Relaxed point defects in ZrCu2Zn3 (P6/mmm)

Each is one defect in a periodic cell, named by the atoms that it adds and removes. Nearby atoms may have rearranged, and its site needn't be the most stable one. Unless it was free, the lattice is the bulk crystal's, which may come from another functional.

One interstitial H atom (Cu12HZn18Zr6), relaxed in r2SCAN with the lattice free:
37
Lattice="0 0 -8.193 0.0027 -8.5919 0 -7.4367 -4.2936 0" pbc="T T T"
Cu -4.948 -11.449 -8.192
Cu -2.473 -7.149 -8.192
Cu -4.948 -5.716 -8.189
Zr -4.955 -8.581 -8.131
Zr -7.432 -4.291 -8.131
Zn -6.193 -10.735 -6.142
Zn -3.71 -10.733 -6.142
Zn -7.429 -8.583 -6.142
Zn -2.477 -8.584 -6.142
Zn -6.19 -6.434 -6.142
Zn -3.711 -6.434 -6.142
Zn -1.234 -6.435 -6.142
Zn -4.95 -4.287 -6.142
Zn -1.234 -2.139 -6.142
Zr -4.955 -8.581 -4.153
Zr -7.432 -4.291 -4.153
Cu -4.948 -11.449 -4.092
Cu -7.431 -10.017 -4.089
Cu -2.474 -10.015 -4.089
Cu -7.423 -7.146 -4.091
Cu -2.473 -7.149 -4.092
Cu -4.948 -5.716 -4.095
Zr -2.469 -4.286 -4.027
Zn -6.218 -10.788 -2.046
Zn -3.764 -10.672 -2.046
Zn -7.337 -8.594 -2.046
Zn -2.535 -8.579 -2.046
Zn -1.208 -6.512 -2.046
Zn -6.182 -6.429 -2.046
Zn -3.715 -6.434 -2.046
Zn -4.953 -4.291 -2.046
H -1.947 -3.984 -2.046
Zn -1.198 -2.053 -2.046
Zr -2.469 -4.286 -0.064
Cu -7.431 -10.017 -0.003
Cu -2.474 -10.015 -0.003
Cu -7.423 -7.146 0
